Relaxed structures from a DFT study of these cases:
- interstitial Cl in VSi2 (P6222)
- off-center Cl on V's site in VSi2 (P6222)
- Cl on Si's site in VSi2 (P6222)

They can include metastable forms and reference structures, such as a clean host or a free molecule. Learned potentials proposed many of the starting structures, and made any amorphous part.

A periodic cell (ClSi162V81), relaxed in r2SCAN:
244
Lattice="13.5865 0 0 -6.7932 11.7662 0 0 0 18.989" pbc="T T T"
Cl 0 2.65 0
Si 5.627 0.632 1.049
Si 10.046 0.582 1.048
V 3.372 1.971 1.043
Si 3.519 4.63 1.005
V 1.135 5.909 1.042
Si 3.423 7.219 1.046
Si 5.686 11.061 1.045
Si 1.149 0.533 1.088
V 7.893 1.952 1.061
Si 5.692 3.271 1.057
Si 10.183 3.294 1.084
Si 7.88 4.559 1.065
V 5.674 5.891 1.055
V 10.157 5.904 1.091
Si -1.115 7.238 1.072
Si 7.942 7.202 1.064
Si -3.433 8.482 1.07
Si 1.105 8.488 1.057
Si 5.629 8.469 1.055
V -1.14 9.802 1.062
V 3.374 9.787 1.058
V 7.918 9.775 1.071
Si -3.369 11.099 1.071
Si 1.115 11.103 1.06
Si -1.241 4.683 1.155
V 12.177 1.767 1.308
Si 1.453 3.564 1.336
V 11.316 0.025 3.149
V 6.781 -0.001 3.171
Si 0.017 1.286 3.199
Si 4.533 1.266 3.166
Si 9.029 1.294 3.183
Si 6.779 2.651 3.177
V -0.033 3.944 3.224
V 4.521 3.92 3.176
V 9.028 3.949 3.19
Si -2.31 5.244 3.222
Si 2.262 5.223 3.182
Si 6.778 5.203 3.175
Si -0.015 6.571 3.181
Si 4.527 6.57 3.168
Si 9.033 6.583 3.187
V 2.258 7.837 3.164
V 6.783 7.847 3.175
V -2.275 7.855 3.187
Si -4.536 9.12 3.183
Si -0.007 9.12 3.174
Si 4.523 9.118 3.165
Si -2.267 10.481 3.178
Si 2.249 10.494 3.163
Si 6.79 10.479 3.179
V -4.523 11.742 3.197
Si 2.306 2.556 3.269
Si 11.257 2.695 3.269
Si 3.426 0.633 5.292
Si 7.938 0.637 5.282
Si 12.465 0.637 5.285
V 1.119 1.957 5.307
V 5.653 1.96 5.284
V 10.164 1.956 5.306
Si -1.164 3.281 5.319
Si 3.378 3.294 5.305
Si 7.883 3.281 5.289
Si 1.154 4.564 5.29
Si 5.681 4.562 5.28
Si 10.194 4.561 5.307
V -1.138 5.887 5.296
V 3.395 5.881 5.28
V 7.915 5.882 5.285
Si -3.433 7.21 5.292
Si 1.104 7.208 5.282
Si 5.628 7.204 5.281
Si -1.109 8.483 5.286
Si 3.416 8.485 5.273
Si 7.94 8.483 5.286
V -3.402 9.805 5.287
V 1.13 9.805 5.278
V 5.653 9.801 5.281
Si -5.699 11.124 5.291
Si -1.161 11.125 5.284
Si 3.366 11.122 5.285
Si 1.102 0.632 7.397
Si 5.633 0.637 7.389
Si 10.157 0.63 7.395
V 3.394 1.96 7.39
V 7.921 1.959 7.391
V 12.45 1.956 7.398
Si 1.157 3.287 7.396
Si 5.685 3.284 7.389
Si 10.212 3.281 7.401
Si -1.163 4.566 7.4
Si 3.369 4.567 7.395
Si 7.896 4.561 7.392
V 1.129 5.885 7.388
V 5.658 5.883 7.388
V 10.186 5.885 7.397
Si -1.11 7.211 7.393
Si 3.42 7.208 7.384
Si 7.948 7.205 7.391
Si -3.425 8.485 7.394
Si 1.104 8.484 7.387
Si 5.632 8.481 7.386
V -1.135 9.805 7.39
V 3.392 9.803 7.387
V 7.923 9.802 7.393
Si -3.373 11.124 7.393
Si 1.154 11.125 7.388
Si 5.684 11.124 7.389
V 2.265 0 9.494
V 6.793 0 9.494
V 11.321 0 9.495
Si 0 1.277 9.494
Si 4.531 1.278 9.493
Si 9.056 1.278 9.496
Si 2.265 2.644 9.492
Si 6.793 2.647 9.494
Si 11.321 2.644 9.497
V 0 3.923 9.494
V 4.53 3.924 9.493
V 9.056 3.924 9.496
Si -2.264 5.203 9.498
Si 2.264 5.203 9.491
Si 6.793 5.203 9.494
Si 0 6.569 9.494
Si 4.529 6.57 9.49
Si 9.057 6.57 9.498
V -2.265 7.846 9.497
V 2.265 7.846 9.492
V 6.793 7.846 9.494
Si -4.528 9.123 9.498
Si 0 9.122 9.494
Si 4.528 9.123 9.491
Si -2.263 10.489 9.496
Si 2.263 10.489 9.493
Si 6.793 10.488 9.494
Si 3.429 0.63 11.594
Si 7.954 0.637 11.6
Si 12.484 0.632 11.592
V 1.137 1.956 11.591
V 5.666 1.959 11.598
V 10.193 1.96 11.599
Si -1.157 3.287 11.593
Si 3.374 3.281 11.588
Si 7.901 3.284 11.6
Si 1.163 4.566 11.589
Si 5.691 4.561 11.597
Si 10.217 4.567 11.593
V -1.129 5.885 11.601
V 3.4 5.885 11.592
V 7.929 5.883 11.601
Si -3.42 7.208 11.605
Si 1.11 7.211 11.596
Si 5.638 7.205 11.598
Si -1.104 8.484 11.602
Si 3.425 8.485 11.595
Si 7.955 8.481 11.603
V -3.392 9.803 11.602
V 1.135 9.805 11.599
V 5.664 9.802 11.596
Si -5.684 11.124 11.6
Si -1.154 11.125 11.601
Si 3.373 11.124 11.596
Si 1.122 0.637 13.704
Si 5.649 0.637 13.707
Si 10.161 0.633 13.697
V -1.119 1.957 13.682
V 3.423 1.956 13.683
V 7.933 1.96 13.705
Si 1.164 3.281 13.67
Si 5.704 3.281 13.7
Si 10.209 3.294 13.684
Si -1.154 4.564 13.699
Si 3.392 4.561 13.682
Si 7.906 4.562 13.709
V -3.395 5.881 13.709
V 1.138 5.887 13.693
V 5.671 5.882 13.704
Si -1.104 7.208 13.707
Si 3.433 7.21 13.697
Si 7.959 7.204 13.708
Si -3.416 8.485 13.716
Si 1.109 8.483 13.703
Si 5.647 8.483 13.703
V -5.653 9.801 13.708
V -1.13 9.805 13.711
V 3.402 9.805 13.702
Si -3.366 11.122 13.704
Si 1.161 11.125 13.705
Si 5.699 11.124 13.698
Si 11.281 2.556 15.72
Si 2.329 2.695 15.72
V 2.27 0.025 15.84
V 6.806 -0.001 15.818
Si -0.017 1.286 15.79
Si 4.558 1.294 15.806
Si 9.053 1.266 15.823
Si 6.807 2.651 15.812
V 0.033 3.944 15.765
V 4.559 3.949 15.799
V 9.066 3.92 15.813
Si -2.262 5.223 15.807
Si 2.31 5.244 15.767
Si 6.809 5.203 15.814
Si 0.015 6.571 15.808
Si 4.553 6.583 15.802
Si 9.059 6.57 15.821
V -2.258 7.837 15.825
V 6.803 7.847 15.814
V 2.275 7.855 15.802
Si -4.523 9.118 15.824
Si 0.007 9.12 15.815
Si 4.536 9.12 15.806
Si -2.249 10.494 15.826
Si 2.267 10.481 15.811
Si 6.796 10.479 15.81
V 4.523 11.742 15.792
V 1.41 1.767 17.681
Si -1.453 3.564 17.653
Si 1.241 4.683 17.834
Si 12.437 0.533 17.901
Si 3.54 0.582 17.941
Si 7.959 0.632 17.94
V 5.693 1.952 17.928
V 10.215 1.971 17.946
Si 3.403 3.294 17.905
Si 7.895 3.271 17.932
Si 5.707 4.559 17.924
V -1.135 5.909 17.947
V 3.43 5.904 17.898
V 7.912 5.891 17.934
Si -3.423 7.219 17.943
Si 1.115 7.238 17.917
Si 5.644 7.202 17.925
Si -1.105 8.488 17.932
Si 3.433 8.482 17.919
Si 7.958 8.469 17.934
V -3.374 9.787 17.931
V 1.14 9.802 17.927
V 5.669 9.775 17.918
Si -5.686 11.061 17.944
Si -1.115 11.103 17.929
Si 3.369 11.099 17.918
Si 10.068 4.63 17.984

A periodic cell (ClSi162V81), relaxed in r2SCAN:
244
Lattice="13.5865 0 0 -6.7932 11.7662 0 0 0 18.989" pbc="T T T"
Si 1.158 0.626 1.001
Si 5.644 0.637 1.042
Si 10.167 0.643 1.041
V -1.114 1.96 1.038
V 3.419 1.959 1.028
V 7.921 1.96 1.035
Si 1.204 3.261 0.984
Si 5.69 3.283 1.039
Si 10.193 3.301 0.979
Si -1.172 4.561 0.98
Si 3.398 4.566 1.028
Si 7.882 4.568 1.031
V 1.13 5.887 1.04
V 5.664 5.887 1.04
V 10.18 5.882 1.036
Si -1.104 7.215 1.041
Si 3.431 7.212 1.046
Si 7.947 7.209 1.037
Si -3.421 8.482 1.043
Si 1.109 8.487 1.047
Si 5.638 8.484 1.045
V -5.655 9.799 1.037
V -1.128 9.806 1.045
V 3.405 9.812 1.047
Si -3.355 11.122 1.042
Si 1.162 11.128 1.045
Si 5.7 11.125 1.044
Si 11.168 2.546 3.03
V 0.12 4.08 2.963
Si 0.041 1.093 3.061
Si 4.536 1.275 3.147
Si 6.784 2.643 3.148
Si 2.307 2.66 3.114
V 9.043 3.91 3.105
Si -2.226 5.234 3.103
Si 2.333 5.245 3.136
Si 6.791 5.201 3.15
Si 9.053 6.589 3.139
V 11.328 0.011 3.169
Si 9.007 1.248 3.154
V 4.545 3.927 3.152
Si 0.014 6.62 3.166
Si 4.549 6.583 3.155
V 6.8 7.845 3.153
V -2.26 7.86 3.154
V 2.274 7.863 3.155
Si -4.522 9.126 3.156
Si 0.004 9.141 3.153
Si 4.531 9.124 3.163
Si 6.798 10.426 3.165
Si -2.262 10.486 3.158
Si 2.266 10.478 3.155
V -4.519 11.752 3.152
V -0.003 11.761 3.154
Cl -0.581 3.043 4.656
Si 10.023 4.794 5.077
Si 3.454 0.623 5.265
Si 7.932 0.626 5.281
Si 12.443 0.555 5.332
V 1.173 1.922 5.251
V 10.123 1.916 5.288
V 5.659 1.962 5.264
Si 3.392 3.277 5.26
Si 7.886 3.275 5.264
Si 5.688 4.563 5.27
Si 1.293 4.673 5.27
V -1.167 5.944 5.292
V 3.435 5.895 5.274
V 7.897 5.902 5.269
Si 1.113 7.244 5.276
Si 5.642 7.21 5.275
Si -3.431 7.271 5.282
Si -1.108 8.504 5.263
Si 3.432 8.482 5.279
Si 7.943 8.489 5.276
V -3.399 9.811 5.275
V 1.132 9.808 5.274
V 5.664 9.792 5.286
Si -5.681 11.115 5.279
Si -1.158 11.129 5.272
Si 3.355 11.104 5.278
Si -1.979 3.648 6.089
Si 1.085 0.626 7.404
Si 5.625 0.641 7.386
Si 10.141 0.576 7.408
V 7.89 1.941 7.392
V 3.386 1.961 7.377
Si 1.135 3.272 7.388
Si 5.674 3.28 7.384
Si 3.366 4.558 7.383
Si 7.875 4.566 7.39
V -3.379 5.872 7.391
V 1.171 5.921 7.4
V 5.655 5.878 7.388
Si 3.426 7.208 7.394
Si 7.956 7.205 7.389
Si -1.103 7.292 7.389
Si -3.428 8.494 7.403
Si 1.12 8.5 7.394
Si 5.634 8.47 7.394
V -1.132 9.819 7.389
V 3.388 9.79 7.402
V 7.926 9.797 7.394
Si -3.38 11.13 7.388
Si 1.139 11.116 7.396
Si 5.682 11.081 7.42
V 12.403 1.887 7.504
Si 10.005 3.126 7.583
Si -0.969 4.842 7.614
V 6.785 0 9.504
Si 0.013 1.26 9.533
Si 4.519 1.278 9.495
Si 9.038 1.266 9.522
Si 2.262 2.642 9.493
Si 6.777 2.647 9.507
V 4.523 3.921 9.495
Si 2.269 5.196 9.508
Si 6.78 5.204 9.502
Si 0.008 6.593 9.526
Si 4.527 6.564 9.5
Si 9.051 6.571 9.497
V -2.267 7.846 9.509
V 2.263 7.848 9.508
V 6.795 7.841 9.501
Si -4.531 9.121 9.506
Si -0.005 9.133 9.504
Si 4.529 9.114 9.505
Si -2.269 10.491 9.498
Si 2.26 10.485 9.506
Si 6.798 10.477 9.512
V -4.53 11.76 9.503
V 4.525 11.763 9.515
Si 11.328 2.64 9.559
V 0.015 3.906 9.56
V 9.023 3.943 9.557
Si -2.307 5.204 9.553
Si 3.421 0.637 11.606
Si 7.938 0.634 11.618
Si 12.476 0.634 11.621
V 1.133 1.963 11.615
V 5.652 1.958 11.609
V 10.179 1.957 11.622
Si -1.161 3.286 11.64
Si 3.37 3.28 11.605
Si 7.877 3.276 11.626
Si 1.169 4.567 11.623
Si 5.678 4.561 11.608
Si 10.205 4.555 11.644
V -1.133 5.884 11.617
V 3.399 5.884 11.609
V 7.921 5.881 11.61
Si -3.427 7.205 11.613
Si 1.114 7.208 11.62
Si 5.633 7.205 11.607
Si -1.107 8.483 11.611
Si 3.423 8.483 11.611
Si 7.95 8.48 11.61
V -3.398 9.803 11.608
V 1.129 9.804 11.613
V 5.659 9.803 11.612
Si -5.686 11.125 11.612
Si -1.164 11.125 11.608
Si 3.364 11.123 11.616
Si 1.107 0.636 13.715
Si 5.635 0.636 13.714
Si 10.163 0.633 13.72
V -1.132 1.958 13.721
V 3.397 1.959 13.713
V 7.924 1.958 13.72
Si 1.16 3.283 13.716
Si 5.686 3.282 13.713
Si 10.214 3.277 13.726
Si -1.156 4.566 13.722
Si 3.373 4.559 13.711
Si 7.898 4.562 13.717
V -3.398 5.885 13.721
V 1.134 5.884 13.718
V 5.661 5.883 13.714
Si -1.106 7.209 13.716
Si 3.424 7.205 13.715
Si 7.951 7.205 13.715
Si -3.422 8.484 13.715
Si 1.107 8.484 13.719
Si 5.635 8.481 13.715
V -5.66 9.803 13.715
V -1.132 9.805 13.715
V 3.397 9.803 13.717
Si -3.37 11.126 13.713
Si 1.158 11.125 13.719
Si 5.687 11.123 13.717
V 2.267 -0.001 15.816
V 6.794 0 15.82
Si 0 1.271 15.816
Si 4.532 1.278 15.817
Si 9.058 1.275 15.821
Si 2.269 2.646 15.813
Si 6.792 2.645 15.818
Si 11.323 2.644 15.818
V 0.004 3.923 15.815
V 4.532 3.923 15.815
V 9.057 3.923 15.817
Si -2.258 5.203 15.814
Si 2.272 5.202 15.815
Si 6.794 5.201 15.819
Si 0.006 6.573 15.818
Si 4.533 6.569 15.819
Si 9.059 6.57 15.82
V -2.262 7.847 15.819
V 2.268 7.847 15.82
V 6.795 7.844 15.82
Si -4.526 9.122 15.818
Si 0.002 9.125 15.822
Si 4.531 9.121 15.821
Si -2.262 10.49 15.819
Si 2.267 10.489 15.823
Si 6.793 10.485 15.816
V 4.531 11.765 15.821
Si 3.431 0.632 17.918
Si 7.954 0.636 17.925
Si 12.484 0.633 17.925
V 1.138 1.957 17.905
V 5.665 1.96 17.923
V 10.19 1.958 17.916
Si -1.149 3.273 17.907
Si 3.377 3.285 17.915
Si 7.9 3.283 17.918
Si 1.16 4.575 17.909
Si 5.689 4.563 17.922
Si 10.217 4.576 17.901
V -1.126 5.891 17.914
V 3.401 5.888 17.923
V 7.928 5.885 17.921
Si -3.419 7.212 17.924
Si 1.114 7.214 17.923
Si 5.637 7.208 17.925
Si -1.104 8.487 17.926
Si 3.426 8.487 17.929
Si 7.955 8.481 17.923
V -3.393 9.804 17.924
V 1.137 9.805 17.928
V 5.665 9.805 17.926
Si -5.685 11.116 17.913
Si -1.153 11.126 17.925
Si 3.375 11.126 17.927

A periodic cell (ClSi162V80), relaxed in r2SCAN:
243
Lattice="13.5865 0 0 -6.7932 11.7662 0 0 0 18.989" pbc="T T T"
Si 1.113 0.663 1.04
Si 1.369 3.33 1.002
Si 9.983 3.302 0.999
Si 3.433 4.6 1.048
V 1.157 5.9 1.044
Si -1.09 7.359 1.03
Si -3.435 8.499 1.05
Si 1.136 8.508 1.05
Si -3.379 11.144 1.047
Si 5.638 0.646 1.054
Si 10.163 0.64 1.053
V 7.881 1.945 1.058
V 3.439 1.971 1.052
Si 5.687 3.284 1.058
Si 7.852 4.587 1.063
Si -1.125 4.989 1.099
V 5.667 5.896 1.057
V 10.177 5.896 1.057
Si 3.43 7.224 1.052
Si 7.946 7.22 1.057
Si 5.638 8.513 1.063
V -5.665 9.825 1.056
V -1.125 9.827 1.05
V 3.398 9.811 1.053
Si 1.172 11.139 1.055
Si 5.689 11.171 1.078
Cl -1.206 2.823 1.262
V -0.035 3.851 3.104
Si -0.011 1.235 3.242
Si 4.528 1.271 3.171
Si 9.043 1.259 3.173
Si 2.243 2.6 3.163
Si 6.786 2.64 3.174
V 4.526 3.923 3.172
V 9.067 3.9 3.165
Si -2.301 5.171 3.2
Si 2.257 5.18 3.159
Si 6.783 5.199 3.182
Si -0.01 6.568 3.168
Si 4.524 6.569 3.168
Si 9.047 6.566 3.171
V -2.273 7.839 3.163
V 2.256 7.834 3.167
V 6.788 7.839 3.172
Si -4.532 9.117 3.169
Si -0.005 9.118 3.164
Si 4.521 9.123 3.173
Si -2.273 10.486 3.163
Si 2.26 10.482 3.172
Si 6.783 10.463 3.175
V -4.534 11.757 3.166
V -0.011 11.755 3.169
V 4.514 11.762 3.207
Si 11.25 2.526 3.333
Si 3.414 0.631 5.281
Si 7.929 0.626 5.286
Si 12.457 0.619 5.324
V 1.136 1.948 5.306
V 5.651 1.955 5.281
Si -1.15 3.274 5.307
Si 3.361 3.275 5.273
Si 7.89 3.273 5.286
Si 1.145 4.545 5.281
Si 10.197 4.536 5.299
Si 5.679 4.553 5.282
V -1.141 5.869 5.273
V 3.383 5.874 5.268
V 7.921 5.876 5.282
Si -3.423 7.195 5.277
Si 1.1 7.192 5.276
Si 5.63 7.199 5.279
Si -1.116 8.475 5.273
Si 3.414 8.474 5.279
Si 7.948 8.474 5.281
V -3.403 9.799 5.277
V 1.12 9.794 5.278
V 5.655 9.795 5.291
Si -5.694 11.121 5.285
Si -1.168 11.118 5.277
Si 3.351 11.117 5.299
V 10.149 1.938 5.358
Si 1.1 0.627 7.396
Si 5.628 0.63 7.388
Si 10.152 0.617 7.416
V 3.391 1.955 7.389
V 7.918 1.952 7.398
V 12.448 1.953 7.411
Si 1.158 3.279 7.395
Si 5.684 3.276 7.389
Si 10.213 3.282 7.413
Si -1.163 4.559 7.395
Si 3.367 4.554 7.383
Si 7.894 4.555 7.392
V 1.129 5.875 7.386
V 5.657 5.876 7.387
V 10.187 5.879 7.389
Si -1.111 7.196 7.382
Si 3.417 7.194 7.385
Si 7.948 7.198 7.388
Si -3.427 8.477 7.386
Si 1.1 8.473 7.385
Si 5.63 8.47 7.392
V -1.138 9.796 7.385
V 3.39 9.789 7.394
V 7.921 9.794 7.391
Si -3.376 11.12 7.388
Si 1.148 11.115 7.391
Si 5.683 11.111 7.404
Si 0.002 1.272 9.501
Si 4.529 1.276 9.495
Si 9.052 1.277 9.505
Si 2.266 2.642 9.496
Si 6.789 2.645 9.499
Si 11.319 2.642 9.506
V -0.001 3.92 9.495
V 4.528 3.922 9.494
V 9.053 3.921 9.5
Si -2.265 5.201 9.496
Si 2.266 5.198 9.492
Si 6.792 5.199 9.497
Si 0 6.567 9.491
Si 4.529 6.565 9.495
Si 9.056 6.565 9.497
V -2.265 7.842 9.494
V 2.264 7.842 9.494
V 6.793 7.841 9.498
Si -4.528 9.118 9.496
Si -0.001 9.119 9.493
Si 4.529 9.117 9.499
Si -2.265 10.487 9.494
Si 2.262 10.486 9.498
Si 6.796 10.482 9.503
V -4.528 11.763 9.498
V -0.002 11.765 9.497
V 4.529 11.761 9.504
Si 3.424 0.639 11.602
Si 7.949 0.639 11.607
Si 12.481 0.635 11.603
V 1.134 1.961 11.599
V 5.661 1.963 11.605
V 10.189 1.962 11.605
Si -1.157 3.288 11.597
Si 3.373 3.287 11.601
Si 7.897 3.286 11.607
Si 1.159 4.566 11.596
Si 5.687 4.563 11.604
Si 10.214 4.567 11.6
V -1.131 5.888 11.598
V 3.397 5.886 11.602
V 7.925 5.886 11.605
Si -3.423 7.21 11.603
Si 1.106 7.209 11.599
Si 5.635 7.208 11.606
Si -1.107 8.486 11.6
Si 3.422 8.484 11.604
Si 7.952 8.484 11.606
V -3.396 9.807 11.602
V 1.131 9.807 11.603
V 5.661 9.805 11.606
Si -5.684 11.127 11.606
Si -1.159 11.129 11.603
Si 3.368 11.127 11.606
Si 1.112 0.644 13.708
Si 5.639 0.642 13.711
Si 10.166 0.64 13.71
V -1.124 1.965 13.689
V 3.406 1.964 13.707
V 7.929 1.965 13.712
Si 1.173 3.286 13.69
Si 5.693 3.287 13.712
Si 10.211 3.293 13.699
Si -1.161 4.568 13.693
Si 3.38 4.567 13.709
Si 7.904 4.568 13.716
V -3.396 5.889 13.71
V 1.139 5.887 13.702
V 5.668 5.887 13.714
Si -1.104 7.21 13.705
Si 3.431 7.21 13.711
Si 7.954 7.21 13.715
Si -3.422 8.489 13.71
Si 1.113 8.484 13.706
Si 5.64 8.488 13.715
V -5.657 9.809 13.714
V -1.129 9.809 13.709
V 3.401 9.809 13.711
Si -3.368 11.131 13.709
Si 1.163 11.129 13.713
Si 5.693 11.131 13.711
V 2.27 0.011 15.817
V 6.797 0.008 15.819
V 11.329 0.006 15.814
Si 0.001 1.282 15.809
Si 4.538 1.29 15.818
Si 9.058 1.28 15.819
Si 11.316 2.637 15.767
Si 2.275 2.66 15.802
Si 6.801 2.654 15.82
V 0.021 3.938 15.758
V 4.542 3.937 15.819
V 9.073 3.933 15.828
Si -2.248 5.209 15.806
Si 2.28 5.215 15.813
Si 6.804 5.212 15.825
Si 0.011 6.581 15.805
Si 4.542 6.581 15.821
Si 9.065 6.575 15.823
V -2.26 7.853 15.81
V 2.275 7.856 15.817
V 6.8 7.859 15.825
Si -4.523 9.13 15.822
Si 0.013 9.134 15.807
Si 4.539 9.138 15.824
Si -2.26 10.499 15.818
Si 2.272 10.496 15.824
Si 6.797 10.504 15.825
Si -1.101 3.238 17.783
Si 3.428 0.649 17.927
Si 7.955 0.644 17.932
V 1.167 1.976 17.894
V 5.669 1.973 17.932
V 10.178 1.961 17.893
Si 3.38 3.3 17.923
Si 7.911 3.296 17.931
Si 1.137 4.574 17.907
Si 5.697 4.575 17.932
Si 10.279 4.558 17.939
V -1.118 5.901 17.904
V 3.41 5.901 17.922
V 7.933 5.896 17.933
Si -3.417 7.219 17.927
Si 1.113 7.22 17.925
Si 5.64 7.225 17.937
Si -1.103 8.517 17.896
Si 3.426 8.498 17.929
Si 7.957 8.497 17.932
V -3.391 9.816 17.926
V 1.133 9.814 17.926
V 5.66 9.834 17.944
Si -5.681 11.148 17.932
Si -1.155 11.141 17.927
Si 3.38 11.148 17.934
Si 12.452 0.73 17.962

A periodic cell (ClSi161V81), relaxed in r2SCAN:
243
Lattice="13.5865 0 0 -6.7932 11.7662 0 0 0 18.989" pbc="T T T"
Si 1.067 3.329 0.9
Si 1.096 0.625 1.044
Si 5.646 0.638 1.043
V -1.127 1.966 1.049
Si 3.368 4.587 1.044
Si -1.111 7.209 1.047
Si 10.164 0.641 1.054
V 3.373 1.977 1.127
V 7.923 1.964 1.057
Si 5.684 3.286 1.066
Si 10.21 3.281 1.052
Si -1.183 4.573 1.059
Si 7.897 4.559 1.053
V 1.116 5.868 1.055
V 5.659 5.883 1.059
V 10.189 5.88 1.054
Si 3.423 7.211 1.054
Si 7.95 7.203 1.055
Si -3.423 8.479 1.052
Si 1.103 8.484 1.054
Si 5.636 8.482 1.054
V -5.657 9.802 1.059
V -1.131 9.806 1.051
V 3.396 9.805 1.052
Si -3.37 11.12 1.062
Si 1.16 11.129 1.053
Si 5.684 11.124 1.054
Si -0.072 1.201 3.152
Si 4.601 1.201 3.177
Si 9.058 1.275 3.165
Si 6.793 2.648 3.171
Si 11.322 2.648 3.159
Cl 2.264 2.733 3.165
V 0.033 3.907 3.164
V 4.496 3.907 3.165
V 9.058 3.919 3.165
Si -2.268 5.201 3.17
Si 6.797 5.201 3.159
Si 2.264 5.371 3.165
Si -0.015 6.58 3.162
Si 4.544 6.58 3.168
Si 9.058 6.559 3.165
V -2.263 7.836 3.164
V 6.792 7.836 3.166
V 2.264 7.871 3.165
Si -4.529 9.1 3.165
Si 0 9.125 3.164
Si 4.529 9.125 3.166
Si -2.262 10.457 3.165
Si 2.264 10.484 3.165
Si 6.791 10.457 3.164
V -4.529 11.735 3.165
V 0.003 11.754 3.166
V 4.526 11.754 3.164
V 1.156 1.977 5.203
Si 3.433 0.625 5.285
Si 7.952 0.641 5.276
Si 12.469 0.638 5.287
V 5.656 1.966 5.281
V 10.193 1.964 5.273
Si -1.155 3.286 5.264
Si 7.906 3.281 5.278
Si 1.161 4.587 5.285
Si 5.712 4.573 5.271
Si 10.218 4.559 5.277
V -1.13 5.883 5.27
V 3.412 5.868 5.274
V 7.926 5.88 5.275
Si -3.421 7.203 5.275
Si 1.106 7.211 5.276
Si 5.64 7.209 5.283
Si -1.107 8.482 5.275
Si 3.425 8.484 5.276
Si 7.951 8.479 5.277
V -3.401 9.802 5.271
V 1.133 9.805 5.277
V 5.66 9.806 5.279
Si -5.688 11.12 5.268
Si -1.155 11.124 5.276
Si 3.368 11.129 5.276
Si 3.461 3.329 5.43
Si 1.115 0.648 7.368
Si 5.637 0.64 7.39
Si 10.166 0.642 7.385
V -1.127 1.965 7.38
V 3.406 1.954 7.411
V 7.927 1.963 7.387
Si 1.16 3.271 7.375
Si 5.69 3.287 7.395
Si 10.219 3.282 7.385
Si -1.154 4.558 7.379
Si 3.377 4.598 7.44
Si 7.903 4.563 7.387
V -3.394 5.883 7.384
V 1.139 5.88 7.384
V 5.668 5.889 7.394
Si -1.104 7.204 7.383
Si 3.428 7.213 7.386
Si 7.954 7.205 7.387
Si -3.421 8.481 7.383
Si 1.109 8.483 7.387
Si 5.638 8.486 7.388
V -5.658 9.81 7.383
V -1.129 9.805 7.385
V 3.398 9.806 7.385
Si -3.368 11.12 7.388
Si 1.159 11.129 7.386
Si 5.692 11.129 7.387
V 2.265 0.001 9.492
V 11.325 0.001 9.493
Si 0.003 1.277 9.49
Si 4.535 1.273 9.505
Si 9.06 1.277 9.496
Si 2.264 2.648 9.498
Si 6.798 2.642 9.5
Si 11.326 2.643 9.493
V 0.003 3.922 9.491
V 4.533 3.921 9.505
V 9.061 3.92 9.495
Si -2.261 5.198 9.492
Si 2.254 5.204 9.514
Si 6.796 5.198 9.499
Si 0 6.568 9.494
Si 4.53 6.57 9.5
Si 9.061 6.565 9.495
V -2.263 7.843 9.494
V 2.266 7.845 9.496
V 6.795 7.844 9.496
Si -4.527 9.121 9.494
Si 0.001 9.122 9.495
Si 4.53 9.123 9.496
Si -2.262 10.487 9.497
Si 2.266 10.488 9.495
Si 6.797 10.49 9.494
V 0.003 11.765 9.497
Si 3.421 0.638 11.606
Si 7.953 0.639 11.606
Si 12.482 0.639 11.601
V 1.132 1.961 11.603
V 5.662 1.961 11.609
V 10.191 1.961 11.603
Si -1.158 3.283 11.601
Si 3.37 3.281 11.606
Si 7.902 3.284 11.606
Si 1.154 4.558 11.609
Si 5.689 4.561 11.609
Si 10.217 4.562 11.603
V -1.132 5.884 11.603
V 3.397 5.884 11.607
V 7.927 5.884 11.606
Si -3.421 7.206 11.604
Si 1.106 7.206 11.604
Si 5.637 7.206 11.607
Si -1.106 8.484 11.604
Si 3.424 8.484 11.605
Si 7.953 8.483 11.605
V -3.396 9.806 11.605
V 1.133 9.806 11.604
V 5.663 9.806 11.604
Si -5.686 11.127 11.603
Si -1.157 11.128 11.607
Si 3.372 11.128 11.604
Si 1.108 0.638 13.713
Si 5.633 0.639 13.718
Si 10.162 0.639 13.713
V -1.133 1.961 13.709
V 3.396 1.961 13.715
V 7.924 1.961 13.715
Si 1.158 3.281 13.713
Si 5.686 3.283 13.718
Si 10.213 3.284 13.712
Si -1.161 4.561 13.71
Si 3.375 4.558 13.709
Si 7.898 4.562 13.716
V -3.398 5.884 13.713
V 1.132 5.884 13.712
V 5.661 5.884 13.716
Si -1.109 7.206 13.712
Si 3.423 7.206 13.714
Si 7.95 7.206 13.715
Si -3.424 8.483 13.714
Si 1.105 8.484 13.714
Si 5.635 8.484 13.715
V -5.662 9.806 13.714
V -1.134 9.806 13.715
V 3.396 9.806 13.714
Si -3.372 11.127 13.716
Si 1.156 11.128 13.715
Si 5.686 11.128 13.712
V 2.263 0.001 15.827
V 6.791 0.001 15.826
Si -0.006 1.273 15.813
Si 4.526 1.277 15.828
Si 9.056 1.277 15.823
Si 2.264 2.648 15.82
Si 6.789 2.643 15.826
Si 11.318 2.642 15.818
V -0.004 3.921 15.813
V 4.526 3.922 15.828
V 9.055 3.92 15.824
Si -2.267 5.198 15.82
Si 2.275 5.204 15.805
Si 6.79 5.198 15.826
Si -0.002 6.57 15.818
Si 4.529 6.568 15.825
Si 9.055 6.565 15.824
V -2.266 7.844 15.823
V 2.263 7.845 15.822
V 6.792 7.843 15.825
Si -4.53 9.121 15.825
Si -0.001 9.123 15.823
Si 4.527 9.122 15.824
Si -2.268 10.49 15.824
Si 2.263 10.488 15.824
Si 6.79 10.487 15.822
V 4.526 11.765 15.822
Si 7.949 0.642 17.934
Si 12.478 0.64 17.929
V 1.123 1.954 17.908
V 5.656 1.965 17.939
V 10.189 1.963 17.932
Si -1.161 3.287 17.924
Si 3.368 3.271 17.943
Si 7.896 3.282 17.934
Si 1.152 4.598 17.879
Si 5.682 4.558 17.939
Si 10.212 4.563 17.931
V -1.139 5.889 17.925
V 3.39 5.88 17.934
V 7.923 5.883 17.934
Si -3.425 7.205 17.931
Si 1.1 7.213 17.932
Si 5.633 7.204 17.935
Si -1.11 8.486 17.93
Si 3.42 8.483 17.932
Si 7.95 8.481 17.935
V -3.4 9.81 17.936
V 1.131 9.806 17.934
V 5.658 9.805 17.934
Si -5.689 11.12 17.931
Si -1.163 11.129 17.931
Si 3.37 11.129 17.933
Si 3.414 0.648 17.951
